Relaxed structures: amorphous Ga28Sb27Te39Se6

A learned potential made each cell by melting and quenching, and DFT then relaxed it at 0 K.

A cell of the glass, with its volume free (Ga27Sb27Se6Te38), relaxed in r2SCAN+rVV10:
98
Lattice="14.6144 0 0 0 14.6144 0 0 0 14.6144" pbc="T T T"
Ga 11.953 7.945 0.034
Te 4.076 6.072 0.181
Ga 0.508 0.957 0.483
Sb 8.574 9.772 0.63
Te 13.218 11.688 0.649
Sb 7.103 5.918 0.827
Te 0.826 8.867 1.194
Ga 3.03 3.948 1.36
Ga 12.371 14.106 1.438
Ga 5.706 11.87 1.45
Se 4.604 2.183 1.584
Te 9.868 14.59 1.913
Ga 2.771 7.33 2.079
Sb 11.637 9.639 2.097
Sb 3.176 11.563 2.208
Ga 10.219 5.082 2.33
Te 12.399 3.684 2.362
Sb 7.912 3.709 2.524
Sb 8.066 11.736 2.692
Sb 7.824 8.036 2.813
Te 14.408 0.285 2.863
Te 1.534 5.248 3.159
Se 10.254 7.286 3.523
Te 4.179 9.044 3.534
Sb 13.843 8.396 3.551
Sb 6.008 0.274 3.7
Sb 3.29 13.954 3.828
Ga 9.975 14.409 4.512
Se 5.317 5.998 4.556
Te 0.301 10.609 4.922
Ga 3.17 5.312 5.227
Sb 7.219 10.46 5.17
Te 12.181 13.132 5.228
Sb 7.053 4.218 5.328
Se 3.027 2.947 5.646
Ga 2.471 9.3 5.572
Sb 10.076 10.55 5.593
Ga 5.349 2.078 5.682
Te 7.595 13.447 5.662
Se 14.354 2.222 5.845
Te 9.748 2.057 5.901
Ga 3.428 13.111 6.296
Te 12.528 5.398 6.376
Sb 9.822 6.314 6.591
Ga 13.605 0.098 6.703
Te 1.813 7.008 6.734
Ga 12.183 2.925 6.823
Te 4.085 10.692 7.145
Te 6.946 7.751 7.376
Ga 1.485 2.764 7.615
Sb 11.003 8.76 7.606
Te 1.001 13.223 7.556
Te 4.837 0.267 7.79
Ga 9.768 0.275 7.969
Sb 10.358 12.211 7.991
Te 12.248 1.106 8.823
Te 5.308 4.001 8.787
Ga 8.678 9.025 8.932
Te 7.747 11.569 8.934
Sb 2.288 0.644 9.106
Sb 0.364 4.788 9.05
Sb 3.95 7.308 9.09
Sb 14.307 10.197 9.058
Te 9.629 5.238 9.237
Ga 7.08 5.89 9.234
Sb 2.667 9.92 9.7
Te 8.065 0.79 10.087
Sb 13.331 7.818 10.346
Ga 6.407 2.899 10.869
Sb 2.31 5.725 10.931
Sb 14.379 2.763 11.039
Te 4.352 12.418 10.994
Te 14.377 12.289 11.117
Sb 9.99 2.604 11.207
Te 6.015 7.212 11.319
Sb 8.632 8.513 11.587
Ga 8.385 11.236 11.571
Te 4.172 1.712 11.877
Te 10.286 12.996 12.049
Ga 0.693 7.534 12.09
Ga 2.107 3.339 12.214
Te 11.641 9.117 12.216
Ga 2.148 11.961 12.341
Sb 8.041 4.385 12.394
Te 12.655 4.573 12.513
Ga 6.316 11.907 12.661
Te 2.503 9.362 12.817
Ga 12.335 11.627 12.762
Te 12.926 0.658 13.669
Te 9.237 2.216 14.006
Ga 4.357 0.698 14.313
Te 5.845 9.743 14.317
Te 14.261 6.549 14.403
Ga 11.828 2.982 14.541
Se 1.219 3.229 14.536
Te 10.099 6.117 14.465
Te 2.279 13.639 14.489
Te 6.535 13.904 14.458

A cell of the glass, with its volume free (Ga29Sb27Se6Te40), relaxed in r2SCAN+rVV10:
102
Lattice="14.801 0 0 0 14.801 0 0 0 14.801" pbc="T T T"
Sb 8.909 10.413 0.148
Ga 14.533 7.29 0.212
Ga 9.263 3.519 0.327
Se 10.863 1.688 0.722
Te 2.734 2.705 0.766
Ga 2.687 8.881 0.753
Te 5.922 13.255 1.083
Te 12.067 7.451 1.204
Se 1.835 6.69 1.5
Ga 3.304 13.197 1.566
Sb 9.926 12.628 1.755
Ga 6.324 6.01 1.958
Te 13.606 4.271 2.086
Sb 12.576 11.509 2.12
Te 14 0.029 2.201
Sb 7.698 0.577 2.389
Ga 0.545 2.356 2.381
Te 8.812 4.922 2.544
Te 2.547 10.806 2.592
Sb 5.888 8.709 2.864
Ga 6.286 11.488 3.048
Sb 8.678 8.464 3.323
Ga 7.182 2.98 3.61
Sb 11.918 9.185 3.632
Te 4.923 4.424 3.653
Sb 11.428 0.108 3.824
Te 2.979 14.485 3.809
Ga 0.569 13.433 3.996
Sb 8.704 11.521 4.112
Te 14.684 8.701 4.213
Te 1.523 2.988 4.713
Sb 4.304 11.575 4.845
Te 11.791 2.742 4.97
Ga 14.713 11.274 5.029
Sb 8.394 14.375 4.976
Sb 3.02 7.414 5.417
Sb 5.367 8.98 5.672
Te 10.993 6.34 5.773
Ga 14.234 2.134 5.962
Sb 8.502 7.598 6.001
Sb 7.837 3.114 6.226
Te 14.474 5.484 6.245
Te 12.269 11.09 6.236
Ga 4.457 5.4 6.352
Te 14.66 14.378 6.386
Sb 6.212 0.784 6.486
Sb 11.887 13.863 6.507
Ga 6.827 5.601 6.933
Sb 14.074 8.135 7.025
Te 1.74 11.193 7.069
Sb 10.301 2.354 7.467
Te 8.554 11.133 7.518
Sb 2.985 3.653 7.827
Sb 5.925 12.113 7.767
Sb 2.02 8.317 7.937
Ga 10.469 5.014 7.956
Te 3.011 14.562 8.432
Te 13.946 2.28 8.558
Ga 14.294 4.849 8.773
Te 6.995 14.537 9.015
Te 8.246 5.886 9.145
Sb 9.45 8.871 9.194
Se 5.09 3.284 9.278
Ga 0.665 11.485 9.443
Te 1.862 5.64 9.58
Ga 0.949 0.559 9.792
Te 5.237 8.213 9.84
Ga 4.679 1.018 9.926
Te 12.034 5.559 10.031
Ga 5.025 10.877 9.981
Te 14 13.462 10.07
Te 14.212 9.14 10.222
Te 8.174 2.881 10.536
Ga 7.542 8.887 11.127
Sb 10.932 12.157 11.051
Te 2.745 11.568 11.167
Ga 10.633 3.522 11.342
Sb 11.492 9.405 11.388
Te 11.92 1.32 11.466
Te 1.409 2.294 11.655
Se 6.675 11.079 11.85
Ga 1.622 9.177 11.867
Ga 3.672 7.824 11.996
Se 4.932 0.346 12.26
Ga 7.162 1.415 12.521
Ga 8.844 11.931 12.695
Te 4.25 5.34 12.758
Te 14.785 5.523 13.076
Te 8.209 7.237 13.064
Ga 2.723 1.022 13.431
Ga 10.699 0.293 13.511
Te 12.255 12.936 13.511
Se 8.429 14.292 13.465
Te 10.866 4.974 13.581
Te 4.827 9.14 14.136
Te 0.507 9.754 14.237
Sb 13.039 3.223 14.335
Ga 2.212 5.054 14.429
Ga 5.974 6.65 14.364
Te 1.728 13.633 14.373
Te 6.817 2.997 14.547
Sb 11.742 10.06 14.559

A cell of the glass, with its volume free (Ga27Sb27Se6Te38), relaxed in r2SCAN+rVV10:
98
Lattice="14.5325 0 0 0 14.5325 0 0 0 14.5325" pbc="T T T"
Sb 2.318 2.604 0.039
Te 13.196 4.601 0.119
Te 12.316 11.062 0.259
Te 6.162 2.708 0.501
Te 4.346 9.008 0.618
Ga 14.212 12.911 0.57
Ga 14.408 9.499 0.85
Te 12.995 0.586 1.333
Te 3.004 5.56 1.375
Se 1.314 11.403 1.671
Ga 0.409 5.321 1.896
Te 5.118 12.509 2.034
Te 2.779 0.729 2.065
Te 10.824 6.7 2.234
Sb 7.294 14.298 2.327
Sb 9.892 9.917 2.549
Sb 6.664 5.931 2.744
Te 14.378 7.766 2.974
Ga 0.422 0.938 3.088
Te 10.155 2.818 3.051
Ga 2.588 7.653 3.157
Sb 7.373 8.679 3.403
Ga 9.1 5.162 3.501
Sb 8.776 12.338 3.764
Te 0.052 3.552 3.916
Ga 5.634 10.67 3.972
Sb 0.407 10.872 4.169
Sb 3.397 3.39 4.429
Sb 10.982 14.023 4.457
Te 3.207 9.797 4.709
Ga 12.015 3.343 4.781
Ga 6.54 0.739 4.907
Te 6.152 3.328 4.993
Te 11.505 9.806 5.009
Te 0.175 13.575 4.954
Te 3.336 6.184 5.339
Sb 4.628 13.744 6.035
Sb 8.944 0.752 6.058
Sb 9.067 5.67 6.12
Sb 8.509 8.746 6.063
Sb 6.735 11.546 6.246
Ga 11.214 12.126 6.332
Te 11.865 5.498 6.417
Te 2.532 1.605 6.476
Te 12.634 1.516 6.605
Te 14.413 8.879 6.944
Ga 1.46 6.796 7.162
Te 6.242 7.584 7.424
Sb 8.684 3.137 7.714
Te 0.614 4.423 7.882
Sb 9.07 12.958 7.895
Sb 4.978 10.225 8.168
Te 5.742 0.034 8.488
Sb 11.49 3.33 8.462
Sb 0.513 13.65 8.462
Sb 12.65 12.079 8.595
Ga 3.984 1.921 8.682
Te 10.26 8.61 9.003
Te 4.721 4.365 9.31
Ga 0.928 9.648 9.279
Sb 11.209 14.46 9.27
Ga 8.017 7.346 9.366
Te 2.795 7.672 9.408
Te 2.48 11.787 9.361
Ga 2.207 5.083 9.8
Te 8.792 5.075 10.38
Ga 6.422 10.74 10.417
Se 12.964 5.855 10.538
Se 2.449 1.641 10.615
Ga 10.788 6.762 10.803
Te 8.92 11.608 10.8
Ga 0.586 0.045 10.913
Sb 13.381 9.61 10.944
Te 7.743 1.435 11.077
Te 6.53 8.254 11.428
Te 13.16 1.694 11.73
Se 1.546 4.624 12.101
Ga 7.689 13.563 12.086
Sb 11.474 13.939 12.118
Te 5.213 12.419 12.215
Ga 13.323 11.892 12.261
Sb 5.454 4.05 12.378
Ga 14.122 6.002 12.59
Sb 3.349 8.43 12.577
Sb 4.203 1.485 12.697
Te 1.211 12.94 12.933
Sb 0.484 8.445 13.046
Ga 3.49 5.791 13.143
Se 10.623 7.646 13.094
Ga 8.298 8.377 13.371
Se 10.259 3.541 13.53
Ga 8.29 2.185 13.578
Ga 14.26 2.16 14.102
Ga 5.775 11.037 14.416
Te 9.034 14.229 14.42
Ga 9.871 5.679 14.521
Te 7.274 6.219 14.518
Te 8.351 10.674 14.475

A cell of the glass, with its volume free (Ga29Sb27Se6Te40), relaxed in r2SCAN+rVV10:
102
Lattice="14.7936 0 0 0 14.7936 0 0 0 14.7936" pbc="T T T"
Te 7.85 1.429 0.135
Te 11.032 12.651 0.142
Te 13.887 5.576 0.261
Te 14.21 9.545 0.331
Ga 8.815 10.539 0.26
Ga 9.042 5.872 0.668
Te 6.576 6.689 0.738
Te 10.565 8.07 0.656
Sb 1.453 0.622 0.927
Ga 0.559 11.923 1.044
Ga 3.605 13.688 1.348
Ga 12.382 14.63 1.419
Ga 12.641 3.744 1.642
Te 2.697 11.408 2.316
Se 14.542 13.888 2.393
Ga 8.937 1.901 2.547
Te 10.121 4.34 2.558
Ga 2.977 1.225 2.964
Sb 4.637 3.275 3.034
Ga 11.637 8.243 3.05
Te 3.032 6.936 3.14
Te 12.53 10.874 3.109
Sb 5.735 13.715 3.08
Ga 5.673 6.91 3.267
Sb 8.634 9.819 3.295
Se 13.905 7.34 3.401
Te 10.847 0.413 3.514
Te 14.251 3.249 3.698
Te 5.897 9.563 3.857
Sb 6.621 1.513 4.016
Te 8.895 12.293 4.591
Te 7.119 5.53 4.944
Ga 13.811 9.322 4.853
Ga 13.893 5.495 5.024
Sb 9.935 7.795 5.03
Te 1.794 0.361 5.103
Sb 3.165 4.134 5.345
Ga 11.324 11.681 5.353
Ga 2.247 7.695 5.559
Sb 4.293 13.302 5.557
Te 1.261 10.152 5.743
Sb 12.289 1.996 5.849
Te 11.634 4.909 6.335
Ga 6.024 9.477 6.515
Te 12.858 13.48 6.504
Te 11.804 9.337 6.613
Sb 5.84 0.727 6.724
Ga 5.158 5.315 6.735
Se 0.685 6.161 6.657
Sb 3.203 1.858 7.06
Ga 8.057 13.216 7.133
Se 5.884 11.797 7.167
Te 4.152 7.781 7.395
Te 9.762 1.237 7.561
Te 14.59 1.968 7.764
Te 7.979 8.422 7.819
Sb 1.561 12.634 8.141
Sb 8.538 5.049 8.626
Te 9.942 11.733 8.644
Ga 11.26 14.027 8.566
Sb 0.277 8.821 8.741
Ga 12.453 5.019 8.937
Sb 5.91 3.924 8.991
Ga 14.696 4.111 9.431
Sb 2.703 10.285 9.377
Te 2.462 4.74 9.537
Sb 10.365 3.084 9.635
Te 11.27 7.263 9.669
Ga 8.019 10.22 9.697
Sb 14.55 11.308 10.052
Ga 14.647 0.913 10.223
Te 2.185 14.51 10.206
Te 7.136 14.653 10.409
Te 5.799 11.336 10.454
Te 12.396 14.457 10.867
Ga 8.922 6.32 11.01
Te 0.254 7.385 11.325
Sb 8.237 2.208 11.45
Sb 6.128 5.411 11.515
Te 4.298 7.615 11.643
Se 12.076 10.45 11.638
Se 14.618 2.902 11.673
Ga 2.194 3.536 11.824
Ga 12.551 8.079 11.826
Te 8.612 8.859 11.971
Sb 1.991 11.305 12.079
Sb 8.743 13.06 12.163
Ga 6.058 9.556 12.323
Te 3.938 1.731 12.521
Sb 10.105 0.687 13.037
Te 9.987 4.911 13.11
Ga 1.203 9.017 13.206
Te 0.169 13.119 13.474
Ga 12.005 6.635 13.676
Ga 12.94 11.364 13.659
Sb 4.737 13.107 13.752
Sb 5.186 3.889 13.905
Te 2.51 4.893 14.202
Sb 3.297 7.713 14.351
Te 12.874 1.848 14.7
Te 5.355 10.452 14.671
Sb 7.399 13.335 14.738

A cell of the glass, with its volume free (Ga27Sb27Se6Te38), relaxed in r2SCAN+rVV10:
98
Lattice="14.5422 0 0 0 14.5422 0 0 0 14.5422" pbc="T T T"
Ga 3.222 11.179 0.343
Ga 0.285 12.415 0.287
Ga 14.095 5.095 0.584
Sb 10.73 2.635 0.832
Ga 3.4 6.538 0.861
Sb 8.638 7.399 0.901
Te 0.236 2.673 1.194
Sb 7.526 0.055 1.506
Sb 8.565 4.452 1.452
Sb 5.947 2.483 1.582
Se 1.245 10.7 1.622
Sb 3.747 0.566 1.724
Te 5.574 11.078 1.726
Te 13.161 13.899 1.839
Te 9.417 11.174 2.46
Sb 3.301 4.553 2.625
Se 3.063 8.209 2.7
Sb 10.641 8.405 2.681
Te 12.909 6.043 2.773
Sb 9.757 0.758 3.079
Ga 11.873 12.01 3.205
Ga 2.084 2.154 3.348
Sb 12.002 3.417 3.292
Sb 5.575 13.538 3.363
Ga 5.116 9.104 3.515
Te 6.936 7.23 3.576
Te 13.35 9.845 4.012
Sb 2.489 12.308 3.985
Sb 0.507 14.363 3.975
Sb 9.518 4.731 4.157
Sb 1.61 6.163 4.344
Sb 5.431 4.951 4.487
Sb 8.172 2.292 4.923
Sb 4.138 1.598 5.192
Te 0.585 3.523 5.274
Sb 1.282 10.106 5.453
Te 11.336 12.982 5.626
Te 9.69 8.87 5.711
Ga 11.769 10.369 6.105
Te 7.728 12.609 6.111
Te 4.725 9.701 6.218
Ga 13.852 13.721 6.307
Sb 3.622 6.065 6.466
Sb 3.13 13.771 6.499
Sb 12.001 4.987 6.806
Te 13.998 6.916 6.957
Ga 5.314 12.308 7.025
Sb 2.762 3.367 7.111
Te 9.909 1.774 7.195
Te 7.488 6.045 7.218
Ga 10.113 6.854 7.397
Sb 0.756 11.902 7.629
Ga 6.422 8.362 7.899
Ga 8.309 14.318 7.919
Te 13.825 1.205 8.028
Te 12.782 10.719 8.486
Se 6.496 1.238 8.593
Te 8.535 9.652 8.922
Ga 13.601 8.273 9.111
Ga 8.485 2.738 9.372
Te 11.478 4.226 9.503
Ga 7.354 4.856 9.571
Se 5.216 12.166 9.596
Te 2.764 0.77 9.789
Ga 10.502 6.773 9.861
Te 1.558 8.487 9.893
Te 4.89 4.157 10.042
Te 9.47 13.192 10.037
Te 5.099 8.431 10.208
Sb 13.291 14.077 10.208
Ga 5.263 0.012 10.279
Ga 7.456 11.562 10.373
Se 0.866 4.499 10.51
Sb 1.347 13.02 11.055
Ga 7.539 8.531 11.162
Te 12.328 7.927 11.262
Ga 13.221 3.934 11.48
Ga 4.294 6.204 11.536
Ga 1.762 2.429 11.619
Te 8.527 6.167 11.621
Ga 1.899 6.414 11.714
Te 9.502 2.369 11.811
Ga 1.515 10.319 11.77
Ga 8.763 14.516 12.23
Te 13.836 1.441 12.295
Te 6.112 0.002 12.75
Te 13.747 11.206 12.75
Te 7.355 10.563 12.901
Se 3.48 9.779 12.99
Sb 5.872 3.068 13.235
Te 12.018 4.995 13.529
Te 3.062 3.009 13.777
Te 10.539 13.423 13.823
Te 5.536 6.276 13.884
Te 2.518 13.67 13.918
Te 1.062 7.055 14.179
Te 11.126 8.742 14.304
Ga 9.711 10.997 14.276

A cell of the glass, with its volume free (Ga29Sb27Se6Te40), relaxed in r2SCAN+rVV10:
102
Lattice="14.8551 0 0 0 14.8551 0 0 0 14.8551" pbc="T T T"
Ga 5.694 3.228 0.004
Te 0.161 3.148 0.249
Sb 3.478 11.663 0.266
Te 1.252 14.286 0.252
Te 0.029 7.571 0.788
Te 4.913 0.788 1.014
Ga 2.536 8.137 1.362
Sb 12.651 9.252 1.601
Te 7.738 3.608 1.758
Te 6.598 8.252 1.903
Te 10.144 6.936 1.965
Se 14.328 11.31 2.149
Ga 11.956 5.012 2.152
Sb 3.293 5.715 2.224
Te 10.35 11.501 2.171
Ga 0.933 4.378 2.515
Te 12.926 0.399 2.641
Ga 6.871 1.313 2.748
Se 8.856 14.756 2.99
Te 5.886 12.231 3.242
Ga 12.496 12.611 3.235
Sb 5.897 6.044 3.563
Te 2.809 9.689 3.593
Sb 14.008 5.898 3.706
Te 1.911 2.244 3.848
Ga 5.47 9.611 3.798
Sb 10.631 3.653 4.029
Ga 10.769 0.975 4.239
Ga 14.824 0.59 4.455
Sb 9.067 6.177 4.519
Sb 12.323 8.707 4.511
Ga 8.11 13.006 4.633
Te 1.454 13.204 4.725
Ga 4.176 13.464 4.817
Te 5.304 1.116 4.915
Sb 9.718 10.881 4.944
Sb 1.764 7.609 5.278
Sb 12.159 12.111 5.842
Sb 12.708 4.346 5.879
Te 6.498 8.789 6.028
Te 14.544 9.381 6.021
Ga 2.485 2.999 6.315
Te 4.592 4.566 6.293
Sb 11.259 6.761 6.373
Sb 7.207 14.632 6.642
Sb 8.503 2.411 6.736
Sb 11.17 14.69 6.658
Te 13.845 0.835 6.961
Se 4.184 12.246 7.032
Ga 0.914 13.803 7.305
Te 0.891 4.73 7.561
Ga 6.141 10.805 7.626
Te 2.648 0.932 8.041
Te 2.758 8.36 7.972
Ga 4.895 14.349 8.03
Ga 3.26 5.832 8.25
Sb 7.636 5.944 8.157
Se 8.107 12.106 8.232
Sb 6.408 3.372 8.472
Te 0.8 11.683 8.715
Te 9.421 8.645 9.32
Te 9.178 2.407 9.473
Sb 9.827 5.311 9.815
Sb 5.041 9.452 9.822
Se 13.53 8.112 9.929
Te 11.746 11.97 9.929
Sb 0.545 3.171 10.015
Te 12.68 3.82 9.962
Ga 6.179 7.011 10.142
Te 5.957 0.15 10.286
Ga 7.549 12.891 10.428
Te 4.354 5.167 10.514
Ga 11.645 9.381 10.544
Ga 14.196 12.512 10.71
Te 13.948 0.218 11.197
Ga 13.298 6.079 11.168
Se 2.689 13.255 11.278
Te 1.038 5.553 11.581
Sb 2.823 8.895 11.671
Ga 8.511 9.182 11.709
Te 6.527 10.972 11.906
Te 9.133 14.16 11.982
Te 3.016 1.953 12.187
Ga 10.897 12.35 12.442
Ga 4.478 14.423 12.404
Ga 1.265 0.014 12.57
Te 7.166 7.136 12.612
Te 7.152 2.694 12.709
Ga 2.429 11.279 12.717
Sb 9.332 5.006 12.776
Te 14.619 10.858 12.828
Te 10.676 9.775 13.084
Te 11.149 2.536 13.227
Te 11.982 6.443 13.379
Ga 2.095 4.081 13.591
Sb 4.317 8.851 14.293
Sb 4.224 5.395 14.445
Sb 5.772 13.251 14.387
Te 11.886 13.574 14.491
Sb 8.878 1.438 14.575
Ga 12.538 4.237 14.795
Ga 14.213 12.532 14.821
